Relaxed surfaces of InNa5Se4 (Pbca)

Miller indices refer to the conventional cell with roughly a = 13.6 Å, b = 13.6 Å, c = 13.6 Å. A slab's termination, or an adsorbate's site, needn't be the most stable one. Unless it was free, the lattice is the bulk crystal's, which may come from another functional.

A (111) slab (16 In, 80 Na and 64 Se atoms), relaxed in r2SCAN+rVV10:
160
Lattice="18.5431 0 0 8.9639 16.2206 0 0 0 28.8596" pbc="T T F"
Na 7.144 1.626 7.478
Na 2.322 1.689 7.536
Na 4.839 5.423 7.75
Na 13.811 5.446 7.84
Na 9.6 13.677 7.989
Na 16.662 9.33 8.107
Na 21.151 9.487 8.146
Na 11.907 1.878 8.182
Na 19.045 6.018 8.232
Na 11.732 9.768 8.173
Se 11.41 6.879 8.348
Se 16.336 6.508 8.352
Se 18.882 10.943 8.355
In 9.447 5.361 8.541
Na 13.486 13.481 8.485
Se 4.774 2.737 8.592
Se 14.479 2.809 8.597
Se 15.708 15.302 8.582
Se 7.205 6.472 8.679
Se 14.252 10.829 8.743
Se 9.288 11.034 8.734
Se 9.35 2.871 8.822
Se 18.86 3.175 8.772
Se 11.541 15.49 8.936
Se 23.423 10.947 9.033
Se 25.788 14.631 9.049
Na 21.023 12.679 9.124
Se 20.774 15.482 9.089
Se 21.519 6.88 9.241
Na 16.762 12.564 9.161
Na 14.564 0.006 9.343
In 16.541 4.12 9.428
In 7.06 12.117 9.649
Na 8.98 8.428 9.665
In 4.832 0.359 9.751
Na 18.565 0.549 9.913
Na 18.113 15.945 9.934
Na 5.416 8.347 10.025
Na 2.655 4.068 10.122
Na 6.798 4.032 10.246
Na 12.182 7.107 11.136
Na 16.535 7.204 11.094
Na 18.978 10.744 11.156
In 14.305 10.881 11.326
Na 13.869 2.963 11.423
Na 9.886 11.212 11.533
Na 10.136 2.9 11.7
Na 11.429 14.768 11.746
In 21.023 15.318 11.671
In 21.169 7.161 11.852
Na 23.051 11.182 11.915
Na 25.479 14.716 11.948
Se 16.336 4.389 12.025
Se 16.513 12.059 12.045
Se 4.816 0.366 12.324
Se 7.262 11.935 12.295
Se 20.772 12.816 12.308
Se 14.266 0.27 12.37
Se 9.758 8.272 12.437
Se 14.324 8.513 12.396
Se 18.9 8.172 12.497
Se 12.341 12.174 12.494
Se 9.888 0.248 12.628
Se 12.017 4.729 12.719
Se 0.286 0.067 12.779
Se 2.853 4.73 12.817
Se 4.681 8.391 12.825
Se 7.837 4.305 12.86
Na 2.467 1.919 13.094
Na 14.635 13.865 13.127
Na 7.339 1.429 13.192
Na 16.637 1.874 13.31
Na 18.613 5.38 13.405
Na 5.465 5.707 13.483
In 9.815 5.912 13.485
Na 7.332 9.368 13.534
Na 18.302 13.758 13.503
Na 14.511 5.933 13.672
Na 12.031 9.523 13.823
Na 16.553 9.72 13.766
Na 7.127 12.67 15.037
Na 21.148 12.473 15.093
Na 14.227 0.04 15.188
Na 11.827 12.826 15.326
In 0.38 0.06 15.374
Na 4.729 0.266 15.376
Na 19.399 8.435 15.357
Na 10.124 0.592 15.454
Na 12.1 4.098 15.55
Na 2.855 4.544 15.668
Na 23.067 8.328 15.733
Na 7.727 4.053 15.766
Se 7.341 1.242 16.042
Se 2.358 1.667 16
Se 14.477 13.802 16.034
Se 16.721 1.243 16.14
Se 9.908 5.906 16.081
Se 18.849 5.724 16.232
Se 6.817 10.019 16.365
Se 9.401 13.921 16.423
Se 18.802 14.021 16.363
Se 5.378 5.606 16.536
Se 14.471 5.703 16.49
Se 23.377 13.68 16.464
Se 16.93 9.378 16.551
Se 11.896 10.258 16.565
Se 12.401 1.584 16.834
Se 21.189 10.135 16.815
Na 12.222 7.478 16.912
Na 14.65 11.012 16.945
In 16.533 15.032 17.008
Na 7.729 7.425 17.114
Na 18.602 3.073 17.16
In 16.679 6.875 17.189
Na 9.272 10.981 17.326
Na 14.869 3.009 17.436
In 23.396 11.313 17.533
Na 18.723 11.449 17.703
Na 25.519 15.086 17.724
Na 21.166 14.989 17.766
Na 3.396 1.941 18.614
Na 7.54 1.904 18.738
Na 13.743 13.846 18.835
Na 10.173 5.423 18.946
Na 19.588 6.248 18.925
In 5.362 5.613 19.109
In 12.098 10.076 19.211
Na 10.178 13.765 19.195
In 12.197 1.853 19.432
Na 14.173 5.966 19.516
Se 16.182 15.313 19.619
Na 16.678 9.514 19.736
Na 20.939 9.629 19.699
Se 16.928 6.711 19.771
Se 11.913 7.562 19.81
Se 14.279 11.247 19.827
Se 7.617 6.703 19.924
Se 19.388 3.102 20.038
Se 9.878 2.798 20.088
Se 9.871 11.159 20.126
Se 23.449 11.364 20.117
Se 11.953 15.722 20.181
In 0.748 0.611 20.319
Se 5.421 3.235 20.268
Se 14.259 3.164 20.262
Se 21.994 6.891 20.277
Na 5.673 8.712 20.375
Se 18.82 11.251 20.504
Se 26.291 15.315 20.512
Se 21.365 15.686 20.508
Na 18.656 16.175 20.628
Na 16.83 4.095 20.678
Na 7.427 12.425 20.687
Na 16.551 12.706 20.714
Na 21.039 12.863 20.753
Na 9.558 8.516 20.87
Na 14.927 0.526 21.019
Na 5.355 0.55 21.11
Na 7.872 4.284 21.323
Na 3.05 4.347 21.382

A (111) slab (16 In, 80 Na and 64 Se atoms), relaxed in r2SCAN+rVV10:
160
Lattice="18.5431 0 0 8.9639 16.2206 0 0 0 29.0311" pbc="T T F"
Na 7.018 12.229 7.387
Na 20.911 12.356 7.521
Na 9.344 16.138 7.738
Na 18.585 16.216 7.776
Na 22.895 8.251 7.922
Na 11.58 3.964 8.131
Na 18.998 8.198 8.066
Na 4.647 0.374 8.204
Na 7.088 3.781 8.157
Se 6.651 9.704 8.274
In 23.145 16.168 8.363
Se 16.42 1.023 8.482
Se 7.253 1.084 8.476
In 2.525 4.337 8.492
Se 4.732 5.477 8.534
Se 23.225 13.666 8.53
Se 2.228 1.833 8.601
Se 18.614 13.469 8.69
Se 12.052 1.142 8.84
Se 13.757 5.484 8.763
Se 18.873 5.5 8.759
In 11.482 12.508 8.818
Se 9.183 13.532 8.825
Se 9.287 5.392 8.939
Se 13.597 13.79 8.924
Se 20.924 9.986 9.017
Se 16.78 9.551 9.097
Se 11.653 10.051 9.084
Na 11.594 7.151 9.273
Na 16.113 6.719 9.357
Na 14.409 10.961 9.394
Na 7.246 7.277 9.473
Na 14.635 3.051 9.57
Na 16.261 14.783 9.732
Na 18.185 2.893 9.795
Na 8.842 10.45 9.811
In 18.663 11.144 9.808
Na 23.491 11.029 10.023
Na 20.674 14.632 10.229
Na 25.487 14.757 10.155
Na 7.157 1.786 11.204
Na 2.658 1.627 11.409
Na 4.758 5.344 11.46
In 9.382 5.356 11.516
Na 13.734 5.598 11.606
Na 11.863 2.006 11.721
Na 19.109 5.904 11.661
Na 20.982 9.387 11.881
Na 9.78 13.615 11.879
Na 13.567 13.716 11.876
Na 16.559 9.371 12.002
Na 11.835 9.761 11.975
Se 16.428 6.525 12.289
Se 7.157 6.56 12.277
Se 11.315 6.94 12.277
Se 18.844 11.222 12.399
Se 14.516 2.856 12.472
Se 9.402 3.019 12.647
Se 18.825 3.074 12.578
Se 9.2 10.917 12.645
Se 15.833 15.377 12.586
Se 14.282 11.04 12.657
Se 4.869 2.783 12.814
Se 23.363 10.986 12.846
Se 25.83 14.603 12.908
Se 11.632 15.476 12.938
Se 20.926 15.56 12.875
Se 21.382 6.866 13.09
Na 21.137 12.76 13.229
Na 14.673 0.145 13.277
In 16.586 4.15 13.349
Na 16.608 12.761 13.346
In 7.057 12.07 13.535
Na 9.289 0.198 13.572
Na 9.049 8.152 13.593
Na 5.35 8.244 13.722
In 4.91 0.374 13.792
Na 18.739 0.5 13.785
Na 2.594 4.075 14.016
Na 7.074 4.262 14.005
Na 12.084 7.005 15.026
Na 16.564 7.192 15.015
Na 18.962 10.766 15.247
In 14.249 10.892 15.239
Na 13.809 3.023 15.309
Na 10.109 3.114 15.438
Na 9.869 11.069 15.459
In 21.065 15.417 15.496
In 21.116 7.116 15.682
Na 11.514 14.726 15.685
Na 23.028 11.121 15.754
Na 25.528 14.727 15.802
Se 16.319 4.401 15.941
Se 16.49 12.011 16.093
Se 20.836 12.884 16.123
Se 14.338 0.281 16.185
Se 14.289 8.483 16.217
Se 7.196 11.927 16.156
Se 4.876 0.226 16.375
Se 9.958 0.349 16.386
Se 9.756 8.247 16.384
Se 12.29 12.11 16.445
Se 18.877 8.192 16.453
Se 0.314 0.044 16.633
Se 23.185 8.411 16.56
Se 2.731 4.741 16.742
Se 7.843 4.326 16.754
Se 12.001 4.706 16.754
Na 2.6 1.895 17.029
Na 7.323 1.506 17.056
Na 16.719 1.879 17.15
Na 14.555 13.771 17.155
Na 18.342 13.872 17.152
Na 7.295 9.261 17.311
Na 18.592 5.362 17.37
Na 5.424 5.668 17.425
In 9.776 5.91 17.515
Na 14.4 5.923 17.571
Na 16.5 9.639 17.622
Na 12.002 9.48 17.827
Na 7.448 12.855 18.802
Na 21.178 12.729 18.876
Na 14.21 0.237 19.008
In 0.495 0.123 19.223
Na 10.316 0.816 19.22
Na 19.516 8.373 19.236
Na 11.861 12.704 19.299
Na 23.066 8.216 19.461
Na 4.749 0.306 19.637
Na 11.913 3.989 19.558
Na 3.045 4.548 19.675
Na 7.565 4.115 19.758
Se 7.505 1.215 19.947
Se 2.378 1.716 19.934
Se 16.778 1.28 20.014
Se 9.871 5.874 20.093
Se 14.525 13.697 20.107
Se 7.106 10.125 20.191
Se 18.939 13.955 20.206
In 16.64 14.978 20.213
Se 5.401 5.782 20.268
Se 18.829 5.766 20.272
Se 9.508 14.018 20.341
Se 16.931 9.433 20.43
Se 14.426 5.79 20.497
In 16.633 6.929 20.539
Se 21.282 10.243 20.55
Se 23.44 13.821 20.501
Se 11.906 10.182 20.555
In 23.52 11.319 20.668
Se 12.508 1.563 20.757
Na 14.512 10.892 20.827
Na 7.579 7.302 20.9
Na 12.07 7.486 20.874
Na 18.703 3.068 20.966
Na 14.806 3.015 21.109
Na 9.537 11.271 21.255
Na 18.779 11.349 21.294
Na 25.755 15.131 21.51
Na 21.104 15.258 21.644

A (011) slab (16 In, 80 Na and 64 Se atoms), relaxed in r2SCAN+rVV10:
160
Lattice="13.3131 0 0 0 18.5431 0 0 0 33.8559" pbc="T T F"
Se 12.966 16.049 7.413
Se 12.751 11.158 7.608
Na 1.656 18.112 7.642
Na 12.219 8.474 7.656
Na 11.487 13.609 7.706
Se 12.934 1.669 7.786
Na 11.578 4.158 7.758
Na 1.677 3.627 8.105
Se 0.282 6.057 8.105
In 11.851 18.005 8.406
Na 1.687 11.011 9.299
Na 1.489 15.05 9.506
Na 8.303 1.93 9.582
Na 8.193 6.639 9.668
Se 10.15 8.654 9.769
In 11.424 10.933 9.797
Se 3.484 13.141 9.81
Se 9.806 12.988 9.932
Se 3.232 17.719 9.933
Se 9.834 4.233 10.001
Se 3.475 4.253 10.095
In 1.974 6.407 10.085
Na 8.985 15.579 10.096
Se 9.977 18.229 10.064
Se 3.237 8.614 10.168
Na 5.011 10.963 10.33
Na 11.782 6.436 10.416
Na 11.817 2.164 10.509
Na 4.336 1.639 10.583
Na 4.819 15.384 10.564
Se 13.07 11.158 11.832
Se 6.821 2.154 11.971
Na 8.004 12.856 12.12
Na 11.598 13.585 12.131
In 1.842 17.68 12.111
Na 1.624 3.61 12.246
Na 8.776 8.864 12.243
Na 2.058 12.956 12.213
Se 0.445 15.493 12.214
In 8.505 4.16 12.282
Se 0.527 6.204 12.308
Se 7.177 6.387 12.298
Se 7.164 15.624 12.263
Na 5.067 4.527 12.427
Na 1.43 8.965 12.43
Na 11.716 17.395 12.353
Se 0.202 1.155 12.514
Na 4.893 8.144 12.452
Na 8.136 18.279 12.552
Se 6.449 10.581 12.789
Na 11.667 6.404 14.13
Na 5.066 15.339 14.128
Na 5.172 1.364 14.217
Se 3.356 17.67 14.247
Na 11.768 10.789 14.275
Na 11.336 1.592 14.44
Se 9.914 4.058 14.434
Se 9.864 13.209 14.474
In 8.535 15.408 14.521
Se 3.406 3.688 14.638
Se 9.981 17.577 14.583
In 4.738 10.877 14.732
Na 1.968 6.166 14.782
Se 3.224 8.765 14.765
Se 3.414 13.095 14.782
Se 9.951 8.615 14.881
Na 1.545 15.467 14.879
Na 1.67 1.363 15.045
Na 8.118 6.432 14.992
Na 8.219 10.907 15.099
Se 6.839 15.656 16.482
Na 8.229 3.308 16.73
Se 13.105 6.593 16.702
Na 11.858 17.341 16.745
In 4.758 3.663 16.842
Se 6.121 1.427 16.878
Se 12.786 1.501 16.887
Na 5.057 8.061 16.867
Na 4.603 17.507 16.893
Na 8.311 18.162 16.871
Na 11.713 4.155 16.989
In 11.414 8.553 17.014
Se 6.13 10.715 16.969
Se 12.777 10.789 16.978
Na 1.654 12.597 16.985
Na 11.26 13.252 16.962
Na 1.573 8.907 17.126
Na 5.202 13.417 17.111
Se 6.448 5.623 17.154
Se 0.183 15.103 17.374
Na 1.562 1.309 18.757
Na 8.327 10.853 18.811
Na 1.461 5.784 18.864
Se 3.295 3.6 18.975
Na 8.201 15.292 18.977
In 11.395 1.339 19.123
Se 9.88 3.451 19.091
Na 8.625 6.05 19.074
Se 10.071 17.664 19.074
Se 10.062 8.528 19.218
Se 3.324 13.182 19.273
In 1.879 15.351 19.335
Se 3.258 8.158 19.422
Na 4.68 10.623 19.416
Se 3.208 17.55 19.382
Na 5.111 1.427 19.581
Na 11.829 10.851 19.639
Se 10.012 13.089 19.609
Na 5.01 5.811 19.726
Na 11.723 15.419 19.728
Se 13.106 1.635 21.067
Se 6.859 11.061 21.341
Na 1.48 12.479 21.304
Na 8.086 3.25 21.426
Na 11.55 4.071 21.404
Na 11.723 7.689 21.429
Se 7.184 6.011 21.548
Na 5.06 13.363 21.503
Na 2.12 3.352 21.613
Se 0.52 5.829 21.558
In 1.848 8.056 21.574
Na 8.281 8.606 21.61
Se 0.508 15.134 21.593
Se 7.102 15.266 21.642
Na 8.715 17.803 21.643
In 8.499 13.078 21.744
Na 4.941 17.174 21.725
Na 1.348 17.903 21.736
Se 0.165 10.061 21.885
Se 6.414 1.058 22.024
Na 5.16 10.052 23.347
Na 10.992 10.576 23.273
Na 11.475 15.375 23.292
Na 5.126 5.779 23.44
Na 11.668 1.253 23.526
Se 9.894 3.601 23.688
In 8.631 5.808 23.771
Se 10.132 7.963 23.761
Se 3.32 12.53 23.792
Na 2.328 15.18 23.76
Se 3.178 7.983 23.855
Se 9.889 13.04 23.923
Se 3.15 17.771 23.924
Se 10.14 17.617 24.046
In 4.768 1.282 24.059
Se 3.494 3.561 24.087
Na 1.537 5.577 24.187
Na 1.647 10.286 24.274
Na 8.146 15.709 24.35
Na 8.344 1.205 24.557
In 5.194 12.754 25.449
Se 6.939 6.158 25.751
Na 8.334 8.589 25.751
Na 4.921 8.057 26.098
Se 6.277 10.546 26.07
Na 4.831 17.15 26.15
Se 6.095 1.057 26.248
Na 5.563 3.741 26.2
Na 8.312 12.647 26.214
Se 6.309 14.71 26.443
